Relaxed crystal structures

KGaBr4 (R3c), relaxed in r2SCAN+rVV10:
{"group": "R3c", "cell": {"a": 21.705, "c": 8.762}, "sites": [["K", "18b", 0.0077, 0.2116, 0], ["Ga", "18b", 0.0114, 0.2015, 0.517], ["Br", "18b", 0.0352, 0.12, 0.3968], ["Br", "18b", 0.0485, 0.4905, 0.3282], ["Br", "18b", 0.0662, 0.3884, 1.0015], ["Br", "18b", 0.1933, 0.4414, 0.3487]]}

LiHgGaF6 (P-31c), relaxed in r2SCAN+rVV10:
{"group": "P-31c", "cell": {"a": 5.089, "c": 9.691}, "sites": [["Hg", "2b", 0, 0, 0], ["Li", "2c", "1/3", "2/3", 0.25], ["Ga", "2d", "2/3", "1/3", 0.25], ["F", "12i", 0.3719, 0.0139, 0.1409]]}

Li5PbGa3F18 (P321), relaxed in r2SCAN+rVV10:
{"group": "P321", "cell": {"a": 8.634, "c": 4.567}, "sites": [["Pb", "1a", 0, 0, 0], ["Li", "2d", "1/3", "2/3", 0.5017], ["Li", "3e", 0.3834, 0, 0], ["Ga", "3f", 0.6551, 0, 0.5], ["F", "6g", 0.2275, 0.114, 0.2588], ["F", "6g", 0.5695, 0.1134, 0.2653], ["F", "6g", 0.222, 0.4244, 0.2738]]}

Li6PbZnGa4F24 (P312), relaxed in r2SCAN+rVV10:
{"group": "P312", "cell": {"a": 9.79, "c": 4.425}, "sites": [["Pb", "1a", 0, 0, 0], ["Ga", "3j", 0.5014, 0.4986, 0], ["Ga", "1d", "1/3", "2/3", 0.5], ["Zn", "1f", "2/3", "1/3", 0.5], ["Li", "3k", 0.1656, 0.8344, 0.5], ["Li", "3k", 0.8317, 0.1683, 0.5], ["F", "6l", 0.1737, 0.0006, 0.2657], ["F", "6l", 0.6605, 0.502, 0.2498], ["F", "6l", 0.4906, 0.6624, 0.2562], ["F", "6l", 0.3429, 0.3492, 0.2393]]}

GaSbO4 (P21/c), relaxed in r2SCAN+rVV10:
{"group": "P2_1/c", "cell": {"a": 6.057, "b": 4.608, "c": 5.541, "beta": 123.6}, "sites": [["Ga", "2a", 0, 0, 0], ["Sb", "2b", 0.5, 0, 0], ["O", "4e", 0.1559, 0.3058, 0.31], ["O", "4e", 0.6539, 0.3015, 0.3068]]}

MgGaIO6 (P42nm), relaxed in r2SCAN+rVV10:
{"group": "P4_2nm", "cell": {"a": 4.575, "c": 8.978}, "sites": [["I", "2a", 0, 0, 0], ["Ga", "2a", 0, 0, 0.3359], ["Mg", "2a", 0, 0, 0.6648], ["O", "4c", 0.2911, 0.2911, 0.9964], ["O", "4c", 0.3053, 0.3053, 0.3451], ["O", "4c", 0.3123, 0.3123, 0.6601]]}

ZnGaIO6 (P42nm), relaxed in r2SCAN+rVV10:
{"group": "P4_2nm", "cell": {"a": 4.588, "c": 9.014}, "sites": [["I", "2a", 0, 0, 0], ["Ga", "2a", 0, 0, 0.336], ["Zn", "2a", 0, 0, 0.6649], ["O", "4c", 0.2908, 0.2908, 0.9952], ["O", "4c", 0.3041, 0.3041, 0.3462], ["O", "4c", 0.3131, 0.3131, 0.6607]]}

Ga3IO8 (P-421m), relaxed in r2SCAN+rVV10:
{"group": "P-42_1m", "cell": {"a": 4.51, "c": 12.152}, "sites": [["I", "2c", 0, 0.5, 0.1873], ["Ga", "2c", 0, 0.5, 0.4523], ["Ga", "2c", 0, 0.5, 0.6797], ["Ga", "2c", 0, 0.5, 0.9359], ["O", "4e", 0.2971, 0.7971, 0.1821], ["O", "4e", 0.2961, 0.7961, 0.4307], ["O", "4e", 0.3046, 0.8046, 0.7027], ["O", "4e", 0.3089, 0.8089, 0.9359]]}

ZnGaIO6 (P312), relaxed in r2SCAN+rVV10:
{"group": "P312", "cell": {"a": 4.925, "c": 4.323}, "sites": [["I", "1a", 0, 0, 0], ["Ga", "1d", "1/3", "2/3", 0.5], ["Zn", "1f", "2/3", "1/3", 0.5], ["O", "6l", 0.3144, 0.9909, 0.2433]]}

ZnGaIO6 (P321), relaxed in r2SCAN+rVV10:
{"group": "P321", "cell": {"a": 8.493, "c": 4.603}, "sites": [["I", "1a", 0, 0, 0], ["I", "2d", "1/3", "2/3", 0.5127], ["Zn", "3e", 0.3689, 0, 0], ["Ga", "3f", 0.6999, 0, 0.5], ["O", "6g", 0.2106, 0.0979, 0.2284], ["O", "6g", 0.5873, 0.1223, 0.2637], ["O", "6g", 0.2248, 0.4527, 0.2859]]}

ZnGaIO6 (P321), relaxed in r2SCAN+rVV10:
{"group": "P321", "cell": {"a": 8.497, "c": 4.538}, "sites": [["I", "1a", 0, 0, 0], ["I", "2d", "1/3", "2/3", 0.5124], ["Ga", "3e", 0.3627, 0, 0], ["Zn", "3f", 0.7042, 0, 0.5], ["O", "6g", 0.2133, 0.0891, 0.2234], ["O", "6g", 0.5759, 0.1223, 0.2525], ["O", "6g", 0.217, 0.4561, 0.2789]]}

MgGaIO6 (P321), relaxed in r2SCAN:
{"group": "P321", "cell": {"a": 8.491, "c": 4.634}, "sites": [["I", "1a", 0, 0, 0], ["I", "2d", "1/3", "2/3", 0.5123], ["Mg", "3e", 0.3662, 0, 0], ["Ga", "3f", 0.6991, 0, 0.5], ["O", "6g", 0.2111, 0.0982, 0.2261], ["O", "6g", 0.5863, 0.1229, 0.2662], ["O", "6g", 0.2243, 0.4529, 0.2865]]}

GaSbO4 (P21212), relaxed in r2SCAN:
{"group": "P2_12_12", "cell": {"a": 4.994, "b": 4.551, "c": 5.594}, "sites": [["Ga", "2a", 0, 0, 0.9297], ["Sb", "2b", 0, 0.5, 0.397], ["O", "4c", 0.1768, 0.2739, 0.1388], ["O", "4c", 0.3318, 0.7382, 0.3634]]}

GaSbO4 (P2/c), relaxed in r2SCAN:
{"group": "P2/c", "cell": {"a": 4.543, "b": 5.557, "c": 5.022, "beta": 90.67}, "sites": [["Ga", "2f", 0.5, 0.6533, 0.25], ["Sb", "2e", 0, 0.1686, 0.25], ["O", "4g", 0.2312, 0.1107, 0.9201], ["O", "4g", 0.2705, 0.39, 0.4217]]}

GaSbO4 (I41md), relaxed in r2SCAN+rVV10:
{"group": "I4_1md", "cell": {"a": 6.489, "c": 6.086}, "sites": [["Ga", "4a", 0, 0, 0], ["Sb", "4a", 0, 0, 0.5142], ["O", "8b", 0, 0.302, 1.0057], ["O", "8b", 0, 0.3082, 0.508]]}

GaSbO4 (Pnc2), relaxed in r2SCAN+rVV10:
{"group": "Pnc2", "cell": {"a": 4.981, "b": 4.54, "c": 5.574}, "sites": [["Ga", "2a", 0, 0, 0.157], ["Sb", "2b", 0.5, 0, 0.8318], ["O", "4c", 0.1731, 0.2695, 0.38], ["O", "4c", 0.3277, 0.7329, 0.601]]}
